Relaxed point defects in SbLa4Rh3Ru12As48 (R-3)

Each is one defect in a periodic cell, named by the atoms that it adds and removes. Nearby atoms may have rearranged, and its site needn't be the most stable one. Unless it was free, the lattice is the bulk crystal's, which may come from another functional.

One interstitial H atom (As48HLa4Rh3Ru12Sb), relaxed in r2SCAN with the lattice free:
69
Lattice="6.0897 -3.5093 -9.9185 6.1091 3.5013 9.9332 0.0361 -0.0303 29.7881" pbc="T T T"
Ru 3.052 -1.759 -4.973
As 7.009 -1.575 -3.749
As 4.913 -1.772 -1.21
Ru 6.106 -0.006 -0.001
As 8.168 -1.298 0.28
As 2.346 0.225 1.356
As 5.225 -0.555 2.231
Ru 3.113 -1.772 2.514
As 9.16 0.685 2.747
As 7.033 -1.588 3.715
La 0.021 -0.011 3.819
As 3.049 -0.705 4.708
As 7.031 0.528 5.184
As 4.904 -1.774 6.227
As 10.068 -0.191 6.186
As 3.874 1.191 7.178
Ru 6.124 0.027 7.427
H 6.013 1.66 7.461
As 8.256 -1.272 7.708
As 2.111 0.136 8.726
As 7.617 1.572 8.686
As 5.222 -0.618 9.661
Ru 3.077 -1.771 9.928
As 9.385 0.606 10.259
As 7.057 -1.612 11.137
La 0.052 -0.027 11.219
As 5.173 1.368 11.286
As 3.043 -0.725 12.154
Ru 3.058 1.717 12.423
As 7.061 0.502 12.672
As 4.89 -1.75 13.641
As 10.101 -0.208 13.648
As 4.008 1.221 14.632
Rh 0.036 -0.019 14.889
Ru 6.133 -0.021 14.883
As 8.271 -1.243 15.143
La 6.14 -3.412 15.915
As 2.166 0.162 16.141
As 7.362 1.725 16.109
As 5.204 -0.535 17.101
Ru 9.2 -1.756 17.36
Rh 6.119 3.484 17.355
As 9.222 0.69 17.631
As 7.093 -1.385 18.494
As 5.214 1.558 18.633
As 3 -0.714 19.572
Ru 3.098 1.703 19.853
As 7.039 0.58 20.131
As 10.111 -0.193 21.077
As 4.762 -1.662 21.206
As 4.021 1.217 22.079
Rh 0.041 -0.02 22.337
Ru 6.131 -0.015 22.353
As 8.278 -1.255 22.605
As 2.2 0.147 23.574
As 7.363 1.718 23.57
As 5.222 -0.575 24.563
As 9.195 0.663 25.07
As 5.231 1.541 26.074
As 3.078 -0.728 27.033
Ru 9.158 1.721 27.281
As 7.033 0.51 27.555
As 9.897 -0.288 28.431
La 6.148 3.453 28.527
As 4.072 1.247 29.504
Sb 0.052 -0.035 29.751
As 7.354 1.714 31.001
As 5.232 1.528 33.521
Ru 3.091 1.716 34.738
